Relaxed crystal structures

AgSbP2Se6 (P-31c), relaxed in r2SCAN+rVV10:
{"group": "P-31c", "cell": {"a": 6.621, "c": 13.406}, "sites": [["Ag", "2c", "1/3", "2/3", 0.25], ["Sb", "2a", 0, 0, 0.25], ["P", "4f", "1/3", "2/3", 0.6657], ["Se", "12i", 0.0159, 0.3516, 0.617]]}

Hg2P2Se6 (P-31c), relaxed in r2SCAN+rVV10:
{"group": "P-31c", "cell": {"a": 6.567, "c": 13.483}, "sites": [["Hg", "2c", "1/3", "2/3", 0.25], ["Hg", "2a", 0, 0, 0.25], ["P", "4f", "1/3", "2/3", 0.6648], ["Se", "12i", 0.0154, 0.3472, 0.6167]]}

Cd2P2Se6 (P-31c), relaxed in r2SCAN+rVV10:
{"group": "P-31c", "cell": {"a": 6.518, "c": 13.546}, "sites": [["Cd", "2c", "1/3", "2/3", 0.25], ["Cd", "2a", 0, 0, 0.25], ["P", "4f", "1/3", "2/3", 0.6664], ["Se", "12i", 0.0122, 0.3442, 0.6192]]}

TlSbP2Se6 (P-31c), relaxed in r2SCAN+rVV10:
{"group": "P-31c", "cell": {"a": 6.964, "c": 13.348}, "sites": [["Tl", "2c", "1/3", "2/3", 0.25], ["Sb", "2a", 0, 0, 0.25], ["P", "4f", "1/3", "2/3", 0.665], ["Se", "12i", 0.0594, 0.3471, 0.612]]}

Pb2P2Se6 (P-31c), relaxed in r2SCAN+rVV10:
{"group": "P-31c", "cell": {"a": 7.015, "c": 13.42}, "sites": [["Pb", "2c", "1/3", "2/3", 0.25], ["Pb", "2a", 0, 0, 0.25], ["P", "4f", "1/3", "2/3", 0.6654], ["Se", "12i", 0.0383, 0.368, 0.6134]]}
